Relaxed surfaces of GdFeNi4 (P6/mmm)

Miller indices refer to the conventional cell with roughly a = 8.5 Å, c = 4.0 Å. A slab's termination, or an adsorbate's site, needn't be the most stable one. Unless it was free, the lattice is the bulk crystal's, which may come from another functional.

A (11-20) slab (9 Fe, 9 Gd and 36 Ni atoms, net moment 23.3 μB), relaxed in r2SCAN with the first 18 atoms held:
54
Lattice="3.9734 0 0 0 14.6926 0 0 0 26.6969" pbc="T T F"
Gd 0 0 11.931
Ni 1.987 2.512 11.931
Gd 0 4.898 11.931
Fe 1.987 7.346 11.931
Gd 0 9.795 11.931
Ni 1.987 12.18 11.931
Ni 0 2.437 13.339
Ni 0 12.255 13.339
Ni 0 7.346 13.358
Ni 1.987 6.09 13.997
Ni 1.987 8.602 13.997
Ni 1.987 1.256 14.107
Fe 1.987 3.673 14.052
Fe 1.987 11.019 14.052
Ni 1.987 13.436 14.107
Ni 0 0 14.746
Ni 0 4.909 14.765
Ni 0 9.784 14.765
Gd 0 2.518 7.692
Gd 0 12.175 7.692
Fe 1.987 0 7.782
Ni 1.987 4.823 7.787
Ni 1.987 9.869 7.787
Gd 0 7.346 7.868
Ni 0 0 9.032
Ni 0 4.888 9.111
Ni 0 9.805 9.111
Ni 1.987 1.268 9.741
Ni 1.987 13.424 9.741
Fe 1.987 3.665 9.807
Fe 1.987 11.028 9.807
Ni 1.987 6.102 9.857
Ni 1.987 8.591 9.857
Ni 0 2.436 10.48
Ni 0 7.346 10.53
Ni 0 12.256 10.48
Gd 0 7.346 16.121
Fe 1.987 0 16.186
Gd 0 2.469 16.173
Ni 1.987 4.797 16.22
Ni 1.987 9.896 16.22
Gd 0 12.223 16.173
Ni 0 0 17.845
Ni 0 4.919 17.84
Ni 0 9.774 17.84
Ni 1.987 1.291 18.148
Ni 1.987 13.401 18.148
Ni 1.987 6.172 18.214
Ni 1.987 8.521 18.214
Fe 1.987 3.708 18.383
Fe 1.987 10.985 18.383
Ni 0 7.346 18.747
Ni 0 2.431 18.783
Ni 0 12.261 18.783

A (10-10) slab (12 Fe, 12 Gd and 48 Ni atoms, net moment 31.5 μB), relaxed in r2SCAN with the first 28 atoms held:
72
Lattice="7.9469 0 0 0 8.4828 0 0 0 30.0726" pbc="T T F"
Ni 1.987 2.066 12.524
Ni 5.96 2.066 12.524
Ni 1.987 6.417 12.524
Ni 5.96 6.417 12.524
Fe 1.987 0 13.78
Fe 5.96 0 13.78
Ni 0 1.427 13.78
Ni 3.973 1.427 13.78
Gd 0 4.241 13.78
Gd 3.973 4.241 13.78
Ni 0 7.056 13.78
Ni 3.973 7.056 13.78
Ni 1.987 2.066 15.036
Ni 5.96 2.066 15.036
Ni 1.987 6.417 15.036
Ni 5.96 6.417 15.036
Gd 0 0 16.229
Gd 3.973 0 16.229
Ni 0 2.834 16.218
Ni 3.973 2.834 16.218
Ni 0 5.649 16.218
Ni 3.973 5.649 16.218
Ni 1.987 4.241 16.292
Ni 5.96 4.241 16.292
Fe 1.987 2.121 17.453
Fe 5.96 2.121 17.453
Fe 1.987 6.362 17.453
Fe 5.96 6.362 17.453
Ni 1.987 2.189 7.895
Ni 1.987 6.293 7.895
Gd 0.081 4.241 8.833
Gd 3.892 4.241 8.833
Ni 3.992 1.347 8.933
Ni 7.929 1.347 8.933
Ni 3.992 7.136 8.933
Ni 7.929 7.136 8.933
Ni 1.987 0 8.986
Ni 5.96 0 9.11
Fe 1.987 2.127 10.145
Fe 5.96 2.144 10.075
Fe 5.96 6.339 10.075
Fe 1.987 6.356 10.145
Ni 5.96 4.241 11.201
Ni 3.979 2.867 11.308
Ni 7.942 2.867 11.308
Ni 1.987 4.241 11.251
Ni 3.979 5.616 11.308
Ni 7.942 5.616 11.308
Gd 3.986 0 11.362
Gd 7.934 0 11.362
Ni 5.96 0 18.591
Ni 1.987 0 18.653
Ni 0.01 1.412 18.7
Ni 3.963 1.412 18.7
Gd 0.005 4.241 18.658
Gd 3.968 4.241 18.658
Ni 0.01 7.071 18.7
Ni 3.963 7.071 18.7
Ni 5.96 2.178 19.837
Ni 5.96 6.304 19.837
Ni 1.987 2.226 19.904
Ni 1.987 6.257 19.904
Gd 4.043 0 20.998
Gd 7.877 0 20.998
Ni 3.982 2.881 21.066
Ni 7.938 2.881 21.066
Ni 3.982 5.602 21.066
Ni 7.938 5.602 21.066
Fe 1.987 4.241 21.211
Fe 5.96 4.241 21.197
Ni 5.96 2.094 22.191
Ni 5.96 6.389 22.191

A (30-31) slab (15 Fe, 15 Gd and 60 Ni atoms, net moment 38.5 μB), relaxed in r2SCAN with the first 21 atoms held:
90
Lattice="8.4828 0 0 4.2414 14.0022 0 0 0 25.7493" pbc="T T F"
Ni 4.241 2.538 11.751
Fe 4.241 11.839 11.805
Ni 8.483 7.139 11.859
Ni 2.066 1.879 12.821
Ni 6.417 1.879 12.821
Gd 8.483 4.196 12.848
Fe 2.121 6.53 12.848
Fe 6.362 6.53 12.848
Gd 4.241 8.863 12.848
Ni 7.075 8.869 12.838
Ni 9.89 8.869 12.838
Ni 5.668 13.531 12.848
Gd 8.483 13.531 12.848
Ni 11.297 13.531 12.848
Ni 2.834 4.19 12.857
Ni 5.649 4.19 12.857
Ni 6.307 11.18 12.875
Ni 10.658 11.18 12.875
Ni 4.241 5.92 13.836
Fe 8.483 1.22 13.89
Ni 8.483 10.521 13.944
Ni 8.483 0.244 7.97
Gd 4.241 11.458 8.619
Ni 1.382 2.06 8.733
Ni 7.101 2.06 8.733
Gd 4.241 2.238 8.656
Ni 2.868 6.713 8.749
Ni 5.615 6.713 8.749
Fe 6.4 13.73 8.704
Fe 10.566 13.73 8.704
Ni 2.209 4.403 8.82
Ni 6.274 4.403 8.82
Ni 6.367 9.112 8.761
Ni 10.598 9.112 8.761
Ni 7.173 11.351 8.783
Ni 9.793 11.351 8.783
Gd 8.483 6.917 8.854
Fe 4.241 8.478 9.614
Ni 8.483 13.164 9.643
Ni 8.483 3.807 9.72
Ni 2.87 0.841 10.728
Ni 5.613 0.841 10.728
Ni 5.63 10.17 10.745
Ni 11.335 10.17 10.745
Ni 6.298 12.497 10.721
Ni 10.667 12.497 10.721
Gd 8.483 0.794 10.777
Fe 2.12 3.138 10.774
Fe 6.363 3.138 10.774
Gd 4.241 5.482 10.765
Ni 7.081 5.505 10.759
Ni 9.884 5.505 10.759
Ni 6.302 7.804 10.781
Ni 10.664 7.804 10.781
Gd 8.483 10.181 10.863
Gd 4.241 2.888 14.84
Ni 2.067 5.24 14.898
Ni 6.416 5.24 14.898
Gd 8.483 7.575 14.914
Fe 6.36 9.918 14.93
Fe 10.606 9.918 14.93
Gd 4.241 12.265 14.917
Ni 2.059 0.563 14.969
Ni 6.423 0.563 14.969
Ni 1.392 2.882 14.951
Ni 7.09 2.882 14.951
Ni 2.844 7.551 14.973
Ni 5.639 7.551 14.973
Ni 7.108 12.224 14.956
Ni 9.857 12.224 14.956
Ni 4.241 9.261 15.988
Ni 8.483 13.9 16.047
Fe 8.483 4.562 16.065
Ni 2.931 1.705 16.913
Ni 5.552 1.705 16.913
Ni 2.121 3.943 16.928
Ni 6.362 3.943 16.928
Gd 4.241 6.219 16.91
Ni 7.086 6.317 16.948
Ni 9.879 6.317 16.948
Ni 6.538 8.702 16.937
Ni 10.427 8.702 16.937
Ni 5.61 11.003 16.961
Ni 11.355 11.003 16.961
Fe 6.388 13.343 16.984
Fe 10.578 13.343 16.984
Gd 8.483 1.602 17.083
Gd 8.483 10.894 17.066
Ni 4.241 12.823 17.744
Fe 8.483 7.855 17.998

A (0001) slab (9 Fe, 9 Gd and 36 Ni atoms, net moment 24.1 μB), relaxed in r2SCAN with the first 18 atoms held:
54
Lattice="8.4828 0 0 -4.2414 7.3463 0 0 0 25.3136" pbc="T T F"
Gd 0 0 11.663
Ni 2.815 0 11.663
Ni 5.668 0 11.663
Ni -1.407 2.437 11.663
Ni 1.407 2.437 11.663
Gd 4.241 2.449 11.663
Ni -2.834 4.909 11.663
Gd 0 4.898 11.663
Ni 2.834 4.909 11.663
Fe 4.241 0 13.65
Ni 2.176 1.256 13.65
Ni 6.307 1.256 13.65
Ni 0 2.512 13.65
Fe -2.121 3.673 13.65
Fe 2.121 3.673 13.65
Ni 4.241 4.834 13.65
Ni -2.066 6.09 13.65
Ni 2.066 6.09 13.65
Gd 4.241 2.449 7.655
Gd 0 4.898 7.655
Ni 2.82 0 7.753
Ni 5.663 0 7.753
Ni -1.41 2.442 7.753
Ni 1.41 2.442 7.753
Ni -2.831 4.904 7.753
Ni 2.831 4.904 7.753
Gd 0 0 7.856
Fe 4.241 0 9.67
Ni 2.184 1.261 9.675
Ni 6.298 1.261 9.675
Ni 0 2.522 9.675
Fe -2.121 3.673 9.67
Fe 2.121 3.673 9.67
Ni 4.241 4.824 9.675
Ni -2.057 6.085 9.675
Ni 2.057 6.085 9.675
Gd 0 0 15.596
Ni 2.848 0 15.632
Ni 5.635 0 15.632
Ni -1.424 2.466 15.632
Ni 1.424 2.466 15.632
Ni -2.817 4.88 15.632
Ni 2.817 4.88 15.632
Gd 4.241 2.449 15.686
Gd 0 4.898 15.686
Ni 2.141 1.236 17.543
Ni 6.342 1.236 17.543
Ni 0 2.472 17.543
Ni 4.241 4.874 17.543
Ni -2.101 6.11 17.543
Ni 2.101 6.11 17.543
Fe 4.241 0 17.68
Fe -2.121 3.673 17.68
Fe 2.121 3.673 17.68

A (21-30) slab (12 Fe, 12 Gd and 48 Ni atoms, net moment 30.9 μB), relaxed in r2SCAN with the first 30 atoms held:
72
Lattice="3.9734 0 0 0 22.4433 0 0 0 26.9458" pbc="T T F"
Ni 0 1.071 11.413
Fe 1.987 4.809 11.401
Ni 0 8.547 11.388
Gd 0 16.031 11.401
Ni 1.987 2.425 11.803
Ni 1.987 13.564 11.875
Ni 0 3.731 12.335
Gd 0 11.222 12.326
Ni 0 18.69 12.322
Ni 1.987 22.402 12.278
Fe 1.987 8.817 12.789
Fe 1.987 20.039 12.789
Ni 0 13.903 13.243
Gd 0 6.412 13.252
Ni 1.987 17.676 13.3
Ni 0 21.387 13.256
Ni 1.987 4.07 13.703
Ni 1.987 15.209 13.775
Gd 0 1.603 14.177
Ni 0 9.087 14.19
Fe 1.987 12.825 14.177
Ni 0 16.563 14.165
Ni 1.987 10.441 14.58
Ni 1.987 21.579 14.652
Ni 0 4.263 15.099
Ni 1.987 7.974 15.055
Ni 0 11.746 15.111
Gd 0 19.237 15.103
Fe 1.987 5.611 15.566
Fe 1.987 16.832 15.566
Ni 1.987 1.545 7.908
Ni 0 20.324 7.922
Ni 1.987 21.551 8.354
Fe 1.987 19.153 8.542
Ni 0 0.409 8.552
Ni 0 15.517 8.834
Gd 0 8.014 8.886
Ni 1.987 16.776 9.15
Ni 1.987 5.578 9.181
Ni 0 18.071 9.296
Gd 0 3.214 9.446
Ni 1.987 14.476 9.612
Ni 0 10.721 9.744
Fe 1.987 12.05 9.909
Fe 1.987 0.81 10.045
Ni 0 13.34 10.273
Ni 0 5.84 10.482
Ni 1.987 9.664 10.477
Gd 0 20.784 10.502
Ni 1.987 18.498 10.871
Ni 1.987 7.195 10.983
Ni 0 6.964 16.028
Gd 0 14.455 15.971
Ni 0 21.934 16.047
Ni 1.987 3.271 16.074
Ni 1.987 12.046 16.484
Ni 1.987 0.777 16.577
Gd 0 9.652 16.864
Fe 1.987 20.847 16.937
Ni 0 2.166 17.016
Ni 0 17.101 17.191
Ni 1.987 7.118 17.333
Ni 1.987 18.446 17.287
Ni 0 12.439 17.696
Ni 1.987 15.89 17.744
Gd 0 4.886 17.848
Ni 0 19.681 17.872
Fe 1.987 2.412 18.238
Fe 1.987 13.556 18.381
Ni 0 14.883 18.572
Gd 0 22.379 18.768
Ni 1.987 20.184 19.096

A (21-31) slab (15 Fe, 15 Gd and 60 Ni atoms, net moment 38.5 μB), relaxed in r2SCAN with the first 35 atoms held:
90
Lattice="9.3673 0 0 -0.47 11.6142 0 0 0 26.3518" pbc="T T F"
Fe 6.134 3.947 11.114
Ni 8.055 2.516 11.445
Gd 3.371 2.476 11.494
Ni 6.331 6.357 11.487
Ni 7.869 8.245 11.504
Ni -0.077 10.223 11.497
Ni 0.658 1.007 11.834
Ni 3.782 7.282 12.242
Ni 0.804 3.4 12.263
Fe 2.293 5.341 12.252
Fe 2.058 11.148 12.252
Gd 6.742 11.148 12.252
Ni 3.929 9.675 12.671
Ni 4.663 0.458 13.008
Ni 6.084 2.437 13.001
Ni 7.623 4.325 13.018
Gd 1.216 8.206 13.011
Ni 5.899 8.165 13.06
Fe 7.82 6.734 13.39
Ni 0.373 5.303 13.721
Ni 2.079 1.396 13.773
Gd 5.056 5.263 13.77
Ni 8.016 9.144 13.763
Ni 0.188 11.032 13.78
Ni 2.343 3.794 14.11
Fe 4.214 2.321 14.528
Gd 8.897 2.321 14.528
Ni 2.49 6.187 14.539
Fe 3.979 8.128 14.528
Ni 5.467 10.069 14.518
Ni 6.084 0.848 14.947
Ni 6.349 3.245 15.284
Ni 7.77 5.224 15.277
Ni -0.059 7.112 15.294
Gd 2.901 10.993 15.287
Fe 8.11 5.726 7.773
Fe 7.732 11.35 7.785
Ni 0.256 1.646 7.884
Ni 6.243 9.348 7.945
Gd 3.57 5.725 8.034
Ni 0.443 4.091 8.206
Gd 7.182 2.758 8.44
Ni 0.854 6.449 8.518
Ni 3.9 10.224 8.504
Ni 2.471 2.548 8.582
Ni 2.371 8.409 8.571
Fe 4.425 1.128 8.828
Ni 7.56 7.525 9.095
Ni 4.606 3.492 9.247
Ni 6.239 5.44 9.213
Gd 1.264 11.3 9.152
Ni 5.872 11.362 9.151
Ni 7.877 9.848 9.576
Ni 2.107 4.529 9.923
Fe 0.351 8.38 9.891
Ni 8.474 0.648 9.962
Fe 0.593 2.555 10.008
Gd 5.098 8.445 10.175
Ni 2.258 6.908 10.426
Ni 5.96 1.559 10.69
Gd 8.896 5.445 10.742
Ni 2.458 9.316 10.749
Ni 3.91 11.28 10.708
Ni 4.237 5.393 10.779
Ni 7.58 10.948 15.339
Fe 0.133 9.54 15.648
Ni 2.36 2.172 16.041
Ni 2.035 8.083 16.002
Gd 6.727 8.059 16.04
Ni 0.79 0.288 16.085
Ni 3.775 4.145 16.064
Ni 4.042 6.555 16.356
Gd 1.155 5.059 16.741
Ni 7.672 1.269 16.779
Fe 5.668 10.941 16.775
Fe 5.957 5.063 16.872
Ni 4.079 8.892 16.908
Ni 7.891 3.633 17.119
Ni 0.387 2.188 17.504
Ni 7.953 6.145 17.53
Ni -0.002 8.094 17.451
Ni 1.619 9.972 17.531
Gd 5.128 2.102 17.62
Fe 2.269 0.732 17.941
Ni 3.747 10.946 18.099
Ni 2.589 3.119 18.156
Ni 4.08 4.964 18.219
Ni 5.466 7.019 18.175
Gd 8.319 10.781 18.218
Ni 5.718 9.413 18.48

A (11-21) slab (12 Fe, 12 Gd and 48 Ni atoms, net moment 30.7 μB), relaxed in r2SCAN with the first 30 atoms held:
72
Lattice="9.3673 0 0 -2.1554 9.1159 0 0 0 27.4667" pbc="T T F"
Gd 3.371 0.314 12.04
Ni 8.055 0.365 12.002
Fe 6.134 1.833 12.04
Gd -0.47 3.353 12.04
Fe 0.373 6.391 12.04
Gd 5.056 6.391 12.04
Ni -1.498 7.923 12.002
Ni 4.214 3.302 12.077
Ni 2.243 4.86 12.077
Ni 0.804 1.017 13.015
Ni 6.331 4.074 13.002
Ni 2.508 7.098 13.002
Fe 2.293 2.899 13.489
Ni 7.869 5.898 13.489
Ni 3.929 9.015 13.489
Ni 7.623 1.724 13.977
Ni 3.782 4.781 13.964
Ni -0.077 7.815 13.977
Ni 2.343 0.937 14.902
Gd 5.056 2.445 14.939
Ni 0.373 2.496 14.902
Fe 7.82 3.964 14.939
Gd 1.216 5.483 14.939
Fe 2.058 8.522 14.939
Gd 6.742 8.522 14.939
Ni 5.899 5.432 14.977
Ni 3.929 6.991 14.977
Ni 6.349 0.113 15.902
Ni 2.49 3.147 15.915
Ni -1.351 6.204 15.902
Fe 6.073 7.676 7.82
Ni 0.286 0.361 8.337
Ni 2.488 1.062 9.223
Gd 7.192 1.325 9.163
Ni 0.461 2.665 9.223
Fe 8.049 4.294 9.197
Ni 6.172 5.795 9.187
Gd -0.366 7.304 9.163
Ni 4.219 7.339 9.187
Fe 2.327 8.821 9.197
Gd 3.508 4.434 9.329
Ni 4.573 1.881 10.134
Ni 0.779 4.883 10.134
Ni 6.338 8.012 10.108
Ni 6.161 3.757 10.547
Ni 2.238 6.86 10.547
Fe 0.601 0.759 10.62
Ni 2.129 2.691 10.989
Ni 7.628 5.696 11.062
Ni 3.788 8.735 11.062
Ni 7.756 2.051 16.381
Fe 3.985 5.037 16.437
Ni 0.211 8.02 16.381
Ni 5.531 6.992 16.815
Ni 3.788 0.782 16.864
Ni -0.11 3.866 16.864
Ni 4.03 3.012 17.74
Ni 2.004 4.615 17.74
Ni 7.916 0.078 17.764
Gd 1.186 1.5 17.783
Ni -1.745 7.721 17.764
Fe 5.948 1.51 17.859
Gd 6.674 4.705 17.897
Fe 0.101 6.135 17.859
Gd 3.043 7.578 17.897
Ni 7.922 2.398 18.748
Ni 0.51 8.261 18.748
Ni 3.889 4.916 19.065
Ni 4.077 0.996 19.164
Ni 0.031 4.196 19.164
Ni 5.414 2.985 19.612
Ni 1.659 5.955 19.612

A (20-21) slab (12 Fe, 12 Gd and 48 Ni atoms, net moment 30.3 μB), relaxed in r2SCAN with the first 30 atoms held:
72
Lattice="8.4828 0 0 4.2414 10.8222 0 0 0 25.7277" pbc="T T F"
Ni 8.483 9 10.798
Ni 2.176 3.524 10.868
Ni 6.307 3.524 10.868
Ni 2.815 5.835 11.295
Ni 5.668 5.835 11.295
Gd 8.483 5.835 11.295
Ni 6.307 8.147 11.721
Ni 10.658 8.147 11.721
Ni 8.483 2.671 11.791
Gd 4.241 10.415 12.194
Ni 7.075 10.408 12.202
Ni 9.89 10.408 12.202
Fe 2.121 1.883 12.643
Fe 6.362 1.883 12.643
Fe 4.241 7.294 12.643
Gd 4.241 4.173 13.093
Ni 7.075 4.181 13.084
Ni 9.89 4.181 13.084
Ni 4.241 1.095 13.496
Ni 6.307 6.442 13.566
Ni 10.658 6.442 13.566
Ni 5.668 8.753 13.992
Gd 8.483 8.753 13.992
Ni 11.297 8.753 13.992
Ni 2.066 0.243 14.418
Ni 6.417 0.243 14.418
Ni 8.483 5.589 14.488
Ni 2.834 2.503 14.899
Ni 5.649 2.503 14.899
Gd 8.483 2.511 14.891
Ni 5.525 9.218 7.845
Ni 11.44 9.218 7.845
Gd 8.483 9.27 7.835
Ni 2.24 0.608 8.305
Ni 6.243 0.608 8.305
Ni 8.483 5.982 8.431
Ni 2.909 2.861 8.652
Ni 5.574 2.861 8.652
Gd 8.483 3.052 8.729
Ni 2.071 5.174 9.099
Ni 6.412 5.174 9.099
Ni 4.241 10.705 9.082
Ni 7.014 7.538 9.396
Ni 9.951 7.538 9.396
Gd 4.241 7.401 9.46
Fe 4.241 4.391 9.894
Fe 6.349 9.773 9.97
Fe 10.617 9.773 9.97
Ni 1.399 1.286 10.416
Gd 4.241 1.259 10.419
Ni 7.084 1.286 10.416
Fe 2.126 4.812 15.336
Fe 6.357 4.812 15.336
Fe 4.241 10.189 15.414
Gd 4.241 7.098 15.707
Ni 7.088 7.08 15.799
Ni 9.878 7.08 15.799
Ni 6.37 9.399 16.228
Ni 10.595 9.399 16.228
Ni 4.241 3.945 16.266
Gd 4.241 0.718 16.627
Ni 1.389 0.9 16.643
Ni 7.094 0.9 16.643
Ni 1.95 3.245 17.075
Ni 6.533 3.245 17.075
Ni 8.483 8.493 17.133
Ni 2.889 5.547 17.486
Ni 5.594 5.547 17.486
Gd 8.483 5.363 17.584
Fe 6.377 7.782 17.902
Fe 10.588 7.782 17.902
Fe 8.483 2.225 17.968
